Relaxed point defects in Ba2SiSe4 (Pnma)

Each is one defect in a periodic cell, named by the atoms that it adds and removes. Nearby atoms may have rearranged, and its site needn't be the most stable one. Unless it was free, the lattice is the bulk crystal's, which may come from another functional.

K in place of one Ba atom (Ba15KSe32Si8, charge -1), relaxed in r2SCAN+rVV10:
56
Lattice="9.2783 -7.0608 0 9.2783 7.0608 0 0 0 12.6196" pbc="T T T"
Si 6.798 1.766 0.909
Si 16.073 1.766 0.946
Ba 10.482 1.752 1.107
Ba 10.501 -5.311 1.176
Se 11.076 -1.724 1.217
Se 4.562 1.767 1.223
Se 11.069 5.295 1.215
Se 13.84 1.777 1.272
Se 7.719 -3.443 1.804
Se 7.71 -0.079 1.789
Se 16.979 -0.075 1.842
Se 7.726 3.613 1.773
Ba 14.156 -1.816 2.117
Ba 4.873 -1.738 2.117
Ba 9.438 -1.736 4.212
Ba 9.44 5.244 4.217
Se 12.241 -3.46 4.402
Se 2.946 -0.065 4.371
Se 12.319 -0.061 4.392
Se 12.336 3.606 4.451
Se 9.196 1.756 5.003
Se 9.147 -5.292 5.098
K 5.834 1.747 5.147
Se 6.365 -1.813 5.172
Se 15.65 -1.654 5.16
Si 11.403 -5.297 5.348
Si 11.423 1.76 5.331
Ba 15.097 1.762 5.334
Si 7.163 -1.776 7.292
Ba 12.791 -1.801 7.286
Ba 3.5 -1.7 7.305
Si 7.155 5.298 7.283
Se 2.894 1.745 7.48
Se 12.195 1.726 7.47
Se 9.41 -1.788 7.563
Se 9.401 5.284 7.564
Se 6.265 -3.601 8.237
Se 6.255 3.461 8.161
Se 6.294 0.028 8.263
Se 15.574 0.045 8.288
Ba 9.083 1.782 8.334
Ba 9.108 -5.288 8.422
Ba 4.42 1.785 10.503
Ba 13.687 1.767 10.535
Se 10.842 -3.614 10.827
Se 1.588 0.069 10.783
Se 10.85 0.065 10.752
Se 10.839 3.448 10.787
Se 7.491 -5.316 11.417
Se 4.709 -1.778 11.371
Se 13.989 -1.765 11.366
Ba 8.044 -1.744 11.423
Se 7.499 1.76 11.38
Ba 8.051 5.309 11.444
Si 2.476 -1.777 11.686
Si 11.754 -1.757 11.687
